Relaxed structures from a DFT study of N at the Σ5 (210)[001] symmetric tilt grain boundary in bcc Mo

They can include metastable forms and reference structures, such as a clean host or a free molecule. Learned potentials proposed many of the starting structures, and made any amorphous part.

A periodic cell (146 Mo and 1 N atoms), relaxed in r2SCAN with the first 21 atoms held:
147
Lattice="12.6031 0 0 0 7.0453 0 0 0 26.1918" pbc="T T T"
Mo 9.452 1.679 0
Mo 4.401 1.765 0.131
Mo 6.965 1.769 0.29
Mo 2.405 4.184 1.033
Mo 5.536 4.225 1.046
Mo 8.645 4.182 1.039
Mo 11.814 4.15 1.012
Mo 0.781 6.439 1.406
Mo 10.29 6.401 1.434
Mo 7.126 6.347 1.508
Mo 3.927 6.376 1.476
Mo 11.779 6.347 24.684
Mo 2.375 6.376 24.716
Mo 5.52 6.439 24.786
Mo 8.614 6.401 24.758
Mo 0.765 4.225 25.146
Mo 3.897 4.184 25.158
Mo 7.091 4.15 25.18
Mo 10.26 4.182 25.152
Mo 11.94 1.769 25.902
Mo 1.901 1.765 26.061
Mo 11.818 1.428 2.275
Mo 2.429 1.416 2.368
Mo 8.662 1.402 2.45
Mo 5.531 1.395 2.481
Mo 0.812 3.537 3.028
Mo 10.242 3.537 3.041
Mo 3.976 3.545 3.071
Mo 7.094 3.537 3.088
Mo 2.379 5.677 3.695
Mo 5.528 5.668 3.741
Mo 8.681 5.666 3.716
Mo 11.835 5.678 3.658
Mo 0.801 0.709 4.4
Mo 3.947 0.71 4.447
Mo 10.265 0.705 4.418
Mo 7.103 0.709 4.463
Mo 2.376 2.85 5.137
Mo 11.829 2.848 5.106
Mo 8.677 2.849 5.164
Mo 5.525 2.854 5.194
Mo 0.803 4.957 5.808
Mo 3.951 4.961 5.846
Mo 10.254 4.956 5.816
Mo 7.1 4.961 5.857
Mo 2.378 0.022 6.527
Mo 8.674 0.02 6.544
Mo 11.831 0.023 6.503
Mo 5.522 0.019 6.583
Mo 0.802 2.13 7.227
Mo 10.249 2.129 7.236
Mo 3.947 2.132 7.267
Mo 7.095 2.132 7.276
Mo 2.375 4.242 7.927
Mo 8.675 4.241 7.939
Mo 11.828 4.237 7.891
Mo 5.524 4.237 7.984
Mo 0.802 6.384 8.628
Mo 10.242 6.384 8.635
Mo 3.952 6.377 8.675
Mo 7.09 6.377 8.681
Mo 11.823 1.429 9.347
Mo 2.385 1.42 9.36
Mo 5.52 1.399 9.429
Mo 8.655 1.421 9.37
Mo 0.784 3.536 10.008
Mo 10.254 3.535 10.013
Mo 3.932 3.544 10.058
Mo 7.103 3.546 10.065
Mo 11.822 5.67 10.578
Mo 2.327 5.68 10.666
Mo 8.716 5.679 10.676
Mo 5.519 5.647 10.834
Mo 0.832 0.765 11.607
Mo 10.202 0.759 11.61
Mo 7.063 0.646 11.672
Mo 3.97 0.65 11.664
Mo 2.344 2.909 12.052
Mo 5.514 2.907 12.083
Mo 8.69 2.905 12.057
Mo 11.82 2.95 12.056
N 11.82 6.77 12.464
Mo 0.592 5.24 12.883
Mo 10.469 5.223 12.896
Mo 3.05 5.354 13.139
Mo 8.008 5.343 13.152
Mo 5.526 5.266 13.418
Mo 0.818 2.845 14.127
Mo 3.96 2.843 14.146
Mo 7.062 2.838 14.15
Mo 10.199 2.835 14.135
Mo 11.809 0.566 14.419
Mo 8.673 0.649 14.575
Mo 2.338 0.65 14.565
Mo 5.505 0.691 14.608
Mo 0.849 5.588 15.433
Mo 10.163 5.59 15.44
Mo 3.947 5.643 15.578
Mo 7.071 5.642 15.585
Mo 11.804 3.493 16.123
Mo 2.38 3.493 16.159
Mo 5.505 3.5 16.199
Mo 8.629 3.49 16.168
Mo 0.778 1.356 16.775
Mo 3.929 1.374 16.836
Mo 7.079 1.371 16.843
Mo 10.227 1.354 16.785
Mo 2.348 6.335 17.538
Mo 8.658 6.332 17.549
Mo 11.804 6.337 17.476
Mo 5.505 6.336 17.577
Mo 0.775 4.192 18.221
Mo 10.23 4.192 18.229
Mo 3.931 4.196 18.286
Mo 7.079 4.193 18.297
Mo 2.35 2.093 18.932
Mo 8.651 2.09 18.944
Mo 11.799 2.091 18.907
Mo 5.503 2.089 18.97
Mo 0.772 7.03 19.612
Mo 10.225 7.029 19.623
Mo 3.925 7.033 19.672
Mo 7.08 7.031 19.689
Mo 11.801 4.929 20.323
Mo 2.348 4.928 20.354
Mo 5.503 4.923 20.39
Mo 8.654 4.922 20.368
Mo 0.769 2.821 21
Mo 10.223 2.819 21.018
Mo 3.922 2.821 21.064
Mo 7.075 2.819 21.087
Mo 2.352 0.685 21.749
Mo 11.799 0.683 21.726
Mo 5.502 0.683 21.795
Mo 8.642 0.681 21.768
Mo 0.772 5.646 22.45
Mo 10.223 5.648 22.466
Mo 3.924 5.654 22.502
Mo 7.073 5.66 22.532
Mo 2.327 3.526 23.127
Mo 11.813 3.522 23.101
Mo 5.492 3.518 23.169
Mo 8.666 3.52 23.15
Mo 0.767 1.379 23.712
Mo 10.242 1.39 23.741
Mo 3.872 1.402 23.826
Mo 7.084 1.416 23.919

A periodic cell (146 Mo and 1 N atoms), relaxed in r2SCAN with the first 21 atoms held:
147
Lattice="12.6031 0 0 0 7.0453 0 0 0 26.1918" pbc="T T T"
Mo 9.452 1.679 0
Mo 4.401 1.765 0.131
Mo 6.965 1.769 0.29
Mo 2.405 4.184 1.033
Mo 5.536 4.225 1.046
Mo 8.645 4.182 1.039
Mo 11.814 4.15 1.012
Mo 0.781 6.439 1.406
Mo 10.29 6.401 1.434
Mo 7.126 6.347 1.508
Mo 3.927 6.376 1.476
Mo 11.779 6.347 24.684
Mo 2.375 6.376 24.716
Mo 5.52 6.439 24.786
Mo 8.614 6.401 24.758
Mo 0.765 4.225 25.146
Mo 3.897 4.184 25.158
Mo 7.091 4.15 25.18
Mo 10.26 4.182 25.152
Mo 11.94 1.769 25.902
Mo 1.901 1.765 26.061
Mo 11.816 1.428 2.277
Mo 2.425 1.416 2.365
Mo 5.532 1.395 2.479
Mo 8.665 1.402 2.451
Mo 0.809 3.537 3.029
Mo 10.241 3.54 3.049
Mo 3.974 3.544 3.064
Mo 7.096 3.537 3.088
Mo 2.374 5.675 3.687
Mo 5.531 5.667 3.731
Mo 8.684 5.667 3.726
Mo 11.83 5.68 3.664
Mo 0.795 0.71 4.4
Mo 3.944 0.71 4.436
Mo 10.261 0.707 4.429
Mo 7.107 0.708 4.463
Mo 11.824 2.849 5.116
Mo 2.37 2.85 5.127
Mo 8.68 2.848 5.178
Mo 5.527 2.853 5.182
Mo 0.793 4.958 5.808
Mo 3.949 4.963 5.832
Mo 10.252 4.955 5.83
Mo 7.107 4.96 5.857
Mo 2.365 0.024 6.519
Mo 11.818 0.023 6.51
Mo 5.531 0.023 6.554
Mo 8.683 0.016 6.575
Mo 0.788 2.131 7.228
Mo 3.947 2.132 7.246
Mo 7.103 2.13 7.275
Mo 10.247 2.131 7.259
Mo 2.368 4.239 7.899
Mo 5.526 4.243 7.949
Mo 11.822 4.242 7.916
Mo 8.678 4.235 7.974
Mo 0.783 6.384 8.628
Mo 3.951 6.387 8.645
Mo 7.105 6.377 8.683
Mo 10.241 6.374 8.664
Mo 2.364 1.431 9.354
Mo 5.536 1.422 9.378
Mo 8.674 1.398 9.422
Mo 11.803 1.421 9.353
Mo 0.795 3.536 10.008
Mo 3.93 3.536 10.021
Mo 7.084 3.544 10.063
Mo 10.254 3.544 10.051
Mo 2.363 5.672 10.581
Mo 5.474 5.678 10.681
Mo 11.858 5.683 10.662
Mo 8.673 5.646 10.826
Mo 0.746 0.766 11.604
Mo 3.985 0.756 11.621
Mo 7.118 0.647 11.673
Mo 10.212 0.652 11.657
Mo 11.835 2.907 12.049
Mo 5.492 2.913 12.06
Mo 8.668 2.908 12.082
Mo 2.36 2.95 12.057
N 2.355 6.773 12.466
Mo 0.982 5.236 12.88
Mo 3.707 5.231 12.906
Mo 11.127 5.347 13.134
Mo 6.162 5.362 13.161
Mo 8.645 5.269 13.411
Mo 0.748 2.842 14.129
Mo 3.968 2.84 14.137
Mo 7.106 2.843 14.148
Mo 10.209 2.842 14.145
Mo 2.355 0.568 14.423
Mo 11.826 0.649 14.561
Mo 5.49 0.657 14.58
Mo 8.654 0.69 14.601
Mo 0.716 5.589 15.43
Mo 4.002 5.59 15.45
Mo 7.091 5.643 15.587
Mo 10.216 5.643 15.572
Mo 2.355 3.494 16.128
Mo 5.529 3.49 16.173
Mo 8.651 3.502 16.194
Mo 11.78 3.494 16.156
Mo 0.778 1.356 16.775
Mo 3.93 1.355 16.794
Mo 7.076 1.373 16.844
Mo 10.228 1.373 16.826
Mo 2.355 6.337 17.484
Mo 11.812 6.336 17.531
Mo 5.499 6.333 17.556
Mo 8.652 6.338 17.571
Mo 0.783 4.193 18.22
Mo 3.928 4.193 18.241
Mo 7.076 4.195 18.299
Mo 10.227 4.196 18.273
Mo 2.354 2.093 18.913
Mo 11.804 2.092 18.927
Mo 5.497 2.092 18.951
Mo 8.646 2.09 18.962
Mo 0.785 7.031 19.613
Mo 3.926 7.03 19.639
Mo 7.065 7.033 19.69
Mo 10.226 7.032 19.656
Mo 2.355 4.93 20.336
Mo 11.808 4.928 20.342
Mo 5.496 4.922 20.378
Mo 8.648 4.926 20.379
Mo 0.777 2.823 21.001
Mo 3.922 2.82 21.043
Mo 10.223 2.822 21.039
Mo 7.067 2.82 21.088
Mo 2.356 0.686 21.741
Mo 11.802 0.683 21.734
Mo 5.496 0.685 21.785
Mo 8.636 0.681 21.779
Mo 0.777 5.646 22.45
Mo 10.223 5.647 22.48
Mo 3.923 5.656 22.486
Mo 7.068 5.66 22.533
Mo 2.331 3.53 23.12
Mo 11.816 3.519 23.108
Mo 5.489 3.52 23.162
Mo 8.662 3.519 23.155
Mo 0.772 1.381 23.711
Mo 10.241 1.39 23.746
Mo 3.872 1.402 23.821
Mo 7.078 1.417 23.919

A periodic cell (146 Mo and 1 N atoms), relaxed in r2SCAN with the first 21 atoms held:
147
Lattice="12.6031 0 0 0 7.0453 0 0 0 26.1918" pbc="T T T"
Mo 9.452 1.679 0
Mo 4.401 1.765 0.131
Mo 6.965 1.769 0.29
Mo 2.405 4.184 1.033
Mo 5.536 4.225 1.046
Mo 8.645 4.182 1.039
Mo 11.814 4.15 1.012
Mo 0.781 6.439 1.406
Mo 10.29 6.401 1.434
Mo 7.126 6.347 1.508
Mo 3.927 6.376 1.476
Mo 11.779 6.347 24.684
Mo 2.375 6.376 24.716
Mo 5.52 6.439 24.786
Mo 8.614 6.401 24.758
Mo 0.765 4.225 25.146
Mo 3.897 4.184 25.158
Mo 7.091 4.15 25.18
Mo 10.26 4.182 25.152
Mo 11.94 1.769 25.902
Mo 1.901 1.765 26.061
Mo 11.821 1.416 2.274
Mo 2.432 1.403 2.366
Mo 5.535 1.383 2.481
Mo 8.665 1.388 2.45
Mo 0.817 3.519 3.022
Mo 10.245 3.521 3.038
Mo 3.98 3.53 3.067
Mo 7.099 3.523 3.087
Mo 8.688 5.647 3.721
Mo 2.386 5.658 3.696
Mo 5.536 5.65 3.741
Mo 11.841 5.659 3.658
Mo 0.808 0.686 4.398
Mo 3.956 0.69 4.445
Mo 10.272 0.681 4.418
Mo 7.112 0.689 4.463
Mo 2.385 2.823 5.132
Mo 11.837 2.821 5.103
Mo 5.535 2.831 5.193
Mo 8.685 2.822 5.166
Mo 0.812 4.924 5.802
Mo 3.962 4.934 5.843
Mo 10.263 4.925 5.82
Mo 7.111 4.935 5.857
Mo 2.387 7.037 6.53
Mo 11.84 7.034 6.501
Mo 5.534 7.04 6.58
Mo 8.687 7.034 6.556
Mo 0.813 2.094 7.223
Mo 10.262 2.088 7.24
Mo 3.959 2.102 7.265
Mo 7.109 2.103 7.279
Mo 2.39 4.203 7.916
Mo 8.691 4.196 7.942
Mo 11.841 4.192 7.888
Mo 5.539 4.209 7.98
Mo 0.821 6.338 8.612
Mo 10.254 6.337 8.642
Mo 3.971 6.347 8.667
Mo 7.106 6.345 8.682
Mo 11.834 1.368 9.346
Mo 2.388 1.377 9.367
Mo 5.536 1.371 9.433
Mo 8.686 1.369 9.404
Mo 0.801 3.492 9.993
Mo 3.945 3.509 10.045
Mo 10.279 3.482 10.011
Mo 7.119 3.511 10.057
Mo 2.371 5.636 10.644
Mo 11.869 5.649 10.57
Mo 8.71 5.615 10.668
Mo 5.529 5.623 10.823
Mo 0.849 0.667 11.584
Mo 3.987 0.631 11.677
Mo 7.05 0.634 11.665
Mo 10.201 0.681 11.701
Mo 11.863 2.74 12.042
Mo 2.349 2.867 12.049
Mo 5.514 2.928 12.078
Mo 8.703 2.868 12.072
Mo 10.645 5.021 12.707
Mo 0.617 5.24 12.821
Mo 3.079 5.358 13.119
Mo 8.114 5.406 13.201
Mo 5.581 5.335 13.391
N 9.984 6.701 13.618
Mo 0.819 2.869 14.123
Mo 3.964 2.883 14.137
Mo 7.06 2.939 14.148
Mo 10.178 2.932 14.166
Mo 11.774 0.604 14.467
Mo 2.304 0.669 14.547
Mo 5.489 0.75 14.616
Mo 8.626 0.782 14.626
Mo 0.801 5.644 15.38
Mo 10.187 5.617 15.475
Mo 3.935 5.684 15.558
Mo 7.058 5.71 15.592
Mo 2.362 3.53 16.145
Mo 11.795 3.521 16.134
Mo 5.495 3.555 16.197
Mo 8.614 3.558 16.19
Mo 0.769 1.391 16.774
Mo 3.914 1.415 16.828
Mo 10.218 1.402 16.807
Mo 7.052 1.437 16.865
Mo 2.327 6.37 17.524
Mo 8.649 6.381 17.547
Mo 11.787 6.364 17.478
Mo 5.485 6.378 17.577
Mo 0.767 4.23 18.214
Mo 10.219 4.229 18.247
Mo 3.915 4.233 18.277
Mo 7.065 4.241 18.308
Mo 2.339 2.123 18.929
Mo 11.794 2.119 18.918
Mo 5.487 2.124 18.971
Mo 8.638 2.127 18.956
Mo 0.767 0.013 19.617
Mo 10.217 0.011 19.631
Mo 3.913 0.017 19.666
Mo 7.065 0.021 19.7
Mo 11.793 4.957 20.327
Mo 2.338 4.954 20.351
Mo 5.491 4.95 20.39
Mo 8.643 4.953 20.374
Mo 0.763 2.846 20.999
Mo 10.216 2.843 21.027
Mo 3.914 2.845 21.061
Mo 7.064 2.845 21.092
Mo 2.345 0.705 21.745
Mo 11.792 0.703 21.73
Mo 5.493 0.703 21.795
Mo 8.634 0.703 21.774
Mo 0.769 5.662 22.455
Mo 3.919 5.671 22.5
Mo 7.067 5.676 22.537
Mo 10.219 5.664 22.472
Mo 2.324 3.539 23.125
Mo 11.809 3.536 23.101
Mo 5.488 3.532 23.167
Mo 8.662 3.535 23.15
Mo 0.764 1.391 23.711
Mo 10.24 1.399 23.742
Mo 3.868 1.411 23.825
Mo 7.081 1.425 23.921

A periodic cell (146 Mo and 1 N atoms), relaxed in r2SCAN with the first 21 atoms held:
147
Lattice="12.6031 0 0 0 7.0453 0 0 0 26.1918" pbc="T T T"
Mo 9.452 1.679 0
Mo 4.401 1.765 0.131
Mo 6.965 1.769 0.29
Mo 2.405 4.184 1.033
Mo 5.536 4.225 1.046
Mo 8.645 4.182 1.039
Mo 11.814 4.15 1.012
Mo 0.781 6.439 1.406
Mo 10.29 6.401 1.434
Mo 7.126 6.347 1.508
Mo 3.927 6.376 1.476
Mo 11.779 6.347 24.684
Mo 2.375 6.376 24.716
Mo 5.52 6.439 24.786
Mo 8.614 6.401 24.758
Mo 0.765 4.225 25.146
Mo 3.897 4.184 25.158
Mo 7.091 4.15 25.18
Mo 10.26 4.182 25.152
Mo 11.94 1.769 25.902
Mo 1.901 1.765 26.061
Mo 11.813 1.426 2.275
Mo 2.426 1.413 2.363
Mo 5.531 1.392 2.479
Mo 8.66 1.399 2.453
Mo 0.808 3.533 3.025
Mo 10.238 3.534 3.044
Mo 3.974 3.543 3.065
Mo 7.093 3.537 3.091
Mo 2.373 5.673 3.686
Mo 5.528 5.664 3.736
Mo 8.679 5.663 3.721
Mo 11.828 5.677 3.66
Mo 0.792 0.705 4.396
Mo 3.942 0.708 4.439
Mo 10.256 0.702 4.427
Mo 7.1 0.704 4.463
Mo 2.367 2.848 5.123
Mo 11.819 2.846 5.108
Mo 5.522 2.848 5.184
Mo 8.672 2.844 5.176
Mo 10.243 4.948 5.825
Mo 0.789 4.953 5.801
Mo 3.945 4.961 5.833
Mo 7.098 4.959 5.865
Mo 2.362 0.023 6.51
Mo 11.813 0.018 6.506
Mo 5.523 0.015 6.574
Mo 8.675 0.012 6.564
Mo 0.782 2.128 7.219
Mo 3.936 2.132 7.248
Mo 7.096 2.122 7.276
Mo 10.241 2.122 7.251
Mo 2.36 4.246 7.895
Mo 11.813 4.234 7.901
Mo 5.52 4.232 7.959
Mo 8.67 4.231 7.968
Mo 0.777 6.382 8.613
Mo 3.947 6.387 8.657
Mo 7.084 6.365 8.716
Mo 10.227 6.369 8.656
Mo 2.346 1.442 9.334
Mo 5.516 1.406 9.399
Mo 8.669 1.391 9.407
Mo 11.81 1.417 9.353
Mo 10.258 3.529 10.036
Mo 0.78 3.558 9.993
Mo 3.905 3.566 10.012
Mo 7.09 3.525 10.061
Mo 2.343 5.712 10.603
Mo 11.825 5.688 10.626
Mo 5.485 5.616 10.741
Mo 8.708 5.648 10.792
Mo 10.202 0.676 11.632
Mo 0.784 0.752 11.574
Mo 3.913 0.787 11.572
Mo 7.056 0.611 11.722
Mo 5.465 2.946 12.034
Mo 2.334 2.951 12.047
Mo 8.708 2.86 12.063
Mo 11.847 2.874 12.05
N 5.258 6.708 12.585
Mo 0.811 5.342 12.799
Mo 10.896 5.327 13.045
Mo 3.334 5.421 13.005
Mo 8.43 5.229 13.338
Mo 5.851 5.026 13.532
Mo 7.118 2.743 14.147
Mo 0.782 2.933 14.112
Mo 3.965 2.867 14.127
Mo 10.214 2.859 14.14
Mo 2.31 0.639 14.535
Mo 11.847 0.624 14.506
Mo 5.461 0.69 14.495
Mo 8.71 0.659 14.595
Mo 0.787 5.623 15.366
Mo 3.958 5.617 15.537
Mo 10.22 5.634 15.525
Mo 7.121 5.646 15.626
Mo 2.374 3.509 16.142
Mo 11.803 3.51 16.14
Mo 5.528 3.479 16.195
Mo 8.654 3.489 16.191
Mo 0.786 1.371 16.757
Mo 3.936 1.368 16.802
Mo 7.082 1.367 16.844
Mo 10.241 1.374 16.814
Mo 2.356 6.344 17.518
Mo 11.824 6.347 17.514
Mo 5.503 6.336 17.559
Mo 8.675 6.338 17.572
Mo 0.788 4.207 18.212
Mo 3.938 4.197 18.265
Mo 7.086 4.191 18.305
Mo 10.241 4.203 18.258
Mo 2.359 2.103 18.921
Mo 11.811 2.1 18.918
Mo 5.506 2.087 18.963
Mo 8.659 2.092 18.96
Mo 0.785 7.039 19.61
Mo 10.234 7.035 19.644
Mo 3.93 7.035 19.655
Mo 7.079 7.033 19.69
Mo 2.358 4.934 20.349
Mo 11.811 4.933 20.336
Mo 5.506 4.924 20.382
Mo 8.658 4.924 20.38
Mo 0.779 2.828 20.999
Mo 10.23 2.823 21.031
Mo 3.926 2.823 21.053
Mo 7.076 2.82 21.09
Mo 2.36 0.69 21.745
Mo 11.807 0.687 21.731
Mo 5.504 0.684 21.792
Mo 8.643 0.683 21.776
Mo 0.78 5.649 22.45
Mo 10.229 5.649 22.473
Mo 3.928 5.656 22.493
Mo 7.075 5.66 22.534
Mo 2.332 3.53 23.124
Mo 11.817 3.522 23.105
Mo 5.492 3.52 23.167
Mo 8.667 3.519 23.156
Mo 0.771 1.381 23.712
Mo 10.244 1.39 23.743
Mo 3.873 1.403 23.822
Mo 7.082 1.417 23.92

A periodic cell (145 Mo and 1 N atoms), relaxed in r2SCAN with the first 21 atoms held:
146
Lattice="12.6031 0 0 0 7.0453 0 0 0 26.1918" pbc="T T T"
Mo 9.452 1.679 0
Mo 4.401 1.765 0.131
Mo 6.965 1.769 0.29
Mo 2.405 4.184 1.033
Mo 5.536 4.225 1.046
Mo 8.645 4.182 1.039
Mo 11.814 4.15 1.012
Mo 0.781 6.439 1.406
Mo 10.29 6.401 1.434
Mo 7.126 6.347 1.508
Mo 3.927 6.376 1.476
Mo 11.779 6.347 24.684
Mo 2.375 6.376 24.716
Mo 5.52 6.439 24.786
Mo 8.614 6.401 24.758
Mo 0.765 4.225 25.146
Mo 3.897 4.184 25.158
Mo 7.091 4.15 25.18
Mo 10.26 4.182 25.152
Mo 11.94 1.769 25.902
Mo 1.901 1.765 26.061
Mo 11.827 1.402 2.284
Mo 2.432 1.386 2.374
Mo 5.539 1.363 2.488
Mo 8.672 1.372 2.457
Mo 0.82 3.499 3.037
Mo 3.984 3.506 3.074
Mo 7.104 3.497 3.095
Mo 10.251 3.498 3.051
Mo 2.392 5.628 3.716
Mo 8.697 5.619 3.737
Mo 11.849 5.633 3.683
Mo 5.543 5.617 3.756
Mo 0.816 0.646 4.419
Mo 10.282 0.643 4.439
Mo 3.96 0.649 4.46
Mo 7.122 0.646 4.474
Mo 11.849 2.776 5.131
Mo 2.394 2.779 5.157
Mo 5.546 2.784 5.205
Mo 8.7 2.78 5.186
Mo 0.821 4.877 5.839
Mo 3.97 4.883 5.868
Mo 7.125 4.885 5.881
Mo 10.277 4.877 5.85
Mo 11.854 6.978 6.549
Mo 2.395 6.977 6.57
Mo 5.548 6.981 6.601
Mo 8.707 6.978 6.588
Mo 0.824 2.023 7.255
Mo 3.972 2.028 7.283
Mo 7.126 2.028 7.292
Mo 10.28 2.023 7.269
Mo 11.86 4.125 7.932
Mo 2.405 4.131 7.952
Mo 5.559 4.136 7.988
Mo 8.712 4.135 7.977
Mo 0.836 6.266 8.69
Mo 3.992 6.263 8.712
Mo 7.139 6.267 8.732
Mo 10.284 6.261 8.699
Mo 2.408 1.285 9.415
Mo 5.558 1.292 9.447
Mo 8.709 1.288 9.441
Mo 11.853 1.289 9.404
Mo 0.83 3.4 10.013
Mo 3.981 3.416 10.043
Mo 10.287 3.411 10.029
Mo 7.138 3.417 10.052
Mo 2.444 5.539 10.75
Mo 11.884 5.538 10.699
Mo 5.614 5.569 10.815
Mo 8.768 5.562 10.811
Mo 3.961 0.571 11.713
Mo 10.24 0.59 11.712
Mo 0.799 0.526 11.75
Mo 7.103 0.577 11.751
Mo 2.359 2.834 12.052
Mo 5.526 2.839 12.065
Mo 8.683 2.846 12.067
Mo 11.833 2.846 12.057
Mo 11.675 5.333 13.205
Mo 2.323 5.301 13.263
Mo 5.377 5.291 13.291
Mo 8.509 5.302 13.285
N 0.719 6.624 13.609
Mo 3.896 2.933 14.101
Mo 7.047 2.935 14.098
Mo 10.203 2.965 14.094
Mo 0.752 3.054 14.096
Mo 11.813 0.818 14.544
Mo 2.301 0.813 14.554
Mo 5.479 0.778 14.575
Mo 8.653 0.785 14.573
Mo 3.877 5.749 15.411
Mo 7.028 5.748 15.409
Mo 10.181 5.759 15.379
Mo 0.733 5.686 15.506
Mo 2.33 3.605 16.136
Mo 5.468 3.615 16.131
Mo 8.614 3.624 16.125
Mo 11.76 3.615 16.127
Mo 0.747 1.485 16.772
Mo 3.908 1.473 16.794
Mo 7.049 1.48 16.788
Mo 10.189 1.483 16.783
Mo 2.334 6.434 17.496
Mo 5.479 6.428 17.496
Mo 8.628 6.433 17.49
Mo 11.768 6.438 17.489
Mo 0.749 4.291 18.229
Mo 3.906 4.3 18.226
Mo 7.051 4.299 18.228
Mo 10.195 4.307 18.209
Mo 2.334 2.178 18.915
Mo 5.481 2.176 18.925
Mo 8.618 2.179 18.916
Mo 11.771 2.18 18.906
Mo 0.753 0.067 19.604
Mo 3.915 0.064 19.638
Mo 7.05 0.065 19.639
Mo 10.189 0.067 19.62
Mo 2.335 5.002 20.334
Mo 8.625 4.998 20.342
Mo 11.777 5.003 20.323
Mo 5.484 4.995 20.351
Mo 0.755 2.885 20.995
Mo 3.909 2.885 21.029
Mo 7.053 2.884 21.049
Mo 10.2 2.889 21.003
Mo 2.343 0.741 21.739
Mo 11.782 0.739 21.723
Mo 5.487 0.739 21.768
Mo 8.623 0.738 21.752
Mo 0.762 5.692 22.445
Mo 3.916 5.699 22.483
Mo 7.057 5.706 22.506
Mo 10.205 5.694 22.463
Mo 2.322 3.569 23.112
Mo 5.483 3.563 23.143
Mo 8.652 3.563 23.131
Mo 11.802 3.562 23.094
Mo 0.76 1.413 23.702
Mo 10.231 1.424 23.73
Mo 3.864 1.432 23.81
Mo 7.071 1.444 23.907

A periodic cell (146 Mo and 1 N atoms), relaxed in r2SCAN with the first 21 atoms held:
147
Lattice="12.6031 0 0 0 7.0453 0 0 0 26.1918" pbc="T T T"
Mo 9.452 1.679 0
Mo 4.401 1.765 0.131
Mo 6.965 1.769 0.29
Mo 2.405 4.184 1.033
Mo 5.536 4.225 1.046
Mo 8.645 4.182 1.039
Mo 11.814 4.15 1.012
Mo 0.781 6.439 1.406
Mo 10.29 6.401 1.434
Mo 7.126 6.347 1.508
Mo 3.927 6.376 1.476
Mo 11.779 6.347 24.684
Mo 2.375 6.376 24.716
Mo 5.52 6.439 24.786
Mo 8.614 6.401 24.758
Mo 0.765 4.225 25.146
Mo 3.897 4.184 25.158
Mo 7.091 4.15 25.18
Mo 10.26 4.182 25.152
Mo 11.94 1.769 25.902
Mo 1.901 1.765 26.061
Mo 11.818 1.415 2.274
Mo 2.425 1.401 2.363
Mo 8.663 1.385 2.449
Mo 5.531 1.378 2.478
Mo 0.811 3.52 3.023
Mo 10.242 3.517 3.036
Mo 3.974 3.524 3.059
Mo 7.095 3.518 3.085
Mo 5.529 5.643 3.734
Mo 8.682 5.643 3.72
Mo 2.377 5.654 3.695
Mo 11.832 5.658 3.664
Mo 0.798 0.684 4.396
Mo 3.946 0.684 4.44
Mo 10.262 0.68 4.422
Mo 7.105 0.678 4.455
Mo 2.375 2.82 5.129
Mo 11.826 2.82 5.108
Mo 5.527 2.821 5.183
Mo 8.678 2.817 5.166
Mo 0.798 4.927 5.809
Mo 3.949 4.925 5.828
Mo 10.255 4.919 5.813
Mo 7.104 4.925 5.854
Mo 2.372 7.034 6.526
Mo 11.824 7.034 6.508
Mo 5.522 7.029 6.561
Mo 8.684 7.026 6.552
Mo 0.794 2.089 7.225
Mo 10.252 2.091 7.245
Mo 3.943 2.092 7.253
Mo 7.1 2.077 7.261
Mo 2.37 4.196 7.91
Mo 11.825 4.196 7.901
Mo 5.518 4.192 7.957
Mo 8.683 4.191 7.95
Mo 0.793 6.343 8.627
Mo 3.944 6.333 8.639
Mo 10.251 6.333 8.63
Mo 7.098 6.319 8.665
Mo 5.516 1.332 9.411
Mo 8.676 1.331 9.405
Mo 2.365 1.375 9.364
Mo 11.825 1.375 9.356
Mo 7.095 3.422 10.014
Mo 0.79 3.508 9.996
Mo 3.929 3.496 10.027
Mo 10.259 3.496 10.022
Mo 2.376 5.644 10.622
Mo 11.812 5.646 10.621
Mo 5.524 5.561 10.738
Mo 8.667 5.562 10.738
Mo 0.791 0.701 11.597
Mo 3.982 0.658 11.615
Mo 10.204 0.656 11.607
Mo 7.091 0.737 11.772
Mo 11.84 2.849 12.049
Mo 2.34 2.856 12.052
Mo 5.459 2.868 12.063
Mo 8.724 2.866 12.062
N 7.091 5.796 12.058
Mo 0.786 5.269 12.773
Mo 3.264 5.391 13.063
Mo 10.911 5.38 13.061
Mo 5.726 5.232 13.461
Mo 8.447 5.227 13.461
Mo 7.085 2.849 14.137
Mo 0.783 2.923 14.11
Mo 3.95 2.902 14.142
Mo 10.222 2.898 14.144
Mo 2.317 0.652 14.515
Mo 11.853 0.651 14.511
Mo 5.457 0.744 14.642
Mo 8.708 0.741 14.639
Mo 0.783 5.647 15.364
Mo 10.222 5.683 15.547
Mo 3.944 5.685 15.55
Mo 7.082 5.709 15.608
Mo 2.363 3.545 16.141
Mo 11.799 3.545 16.139
Mo 5.519 3.549 16.194
Mo 8.639 3.549 16.192
Mo 0.78 1.401 16.767
Mo 3.928 1.42 16.828
Mo 10.233 1.418 16.823
Mo 7.078 1.434 16.85
Mo 2.344 6.379 17.527
Mo 11.818 6.379 17.522
Mo 5.497 6.38 17.583
Mo 8.661 6.38 17.579
Mo 0.78 4.24 18.216
Mo 3.929 4.239 18.274
Mo 7.077 4.239 18.308
Mo 10.231 4.239 18.263
Mo 2.351 2.136 18.925
Mo 11.804 2.133 18.921
Mo 5.5 2.13 18.97
Mo 8.65 2.13 18.963
Mo 0.78 0.021 19.615
Mo 3.925 0.024 19.666
Mo 7.073 0.024 19.698
Mo 10.227 0.023 19.65
Mo 11.806 4.962 20.341
Mo 2.352 4.962 20.353
Mo 5.5 4.954 20.393
Mo 8.652 4.956 20.384
Mo 10.225 2.85 21.033
Mo 0.775 2.853 21
Mo 3.922 2.849 21.057
Mo 7.071 2.849 21.093
Mo 2.353 0.712 21.748
Mo 11.802 0.71 21.733
Mo 5.498 0.709 21.796
Mo 8.639 0.707 21.779
Mo 0.776 5.667 22.453
Mo 3.924 5.675 22.497
Mo 7.071 5.679 22.538
Mo 10.224 5.668 22.477
Mo 2.329 3.546 23.125
Mo 11.815 3.538 23.106
Mo 5.49 3.535 23.168
Mo 8.665 3.537 23.155
Mo 0.769 1.394 23.711
Mo 10.243 1.403 23.744
Mo 3.869 1.414 23.824
Mo 7.081 1.428 23.922
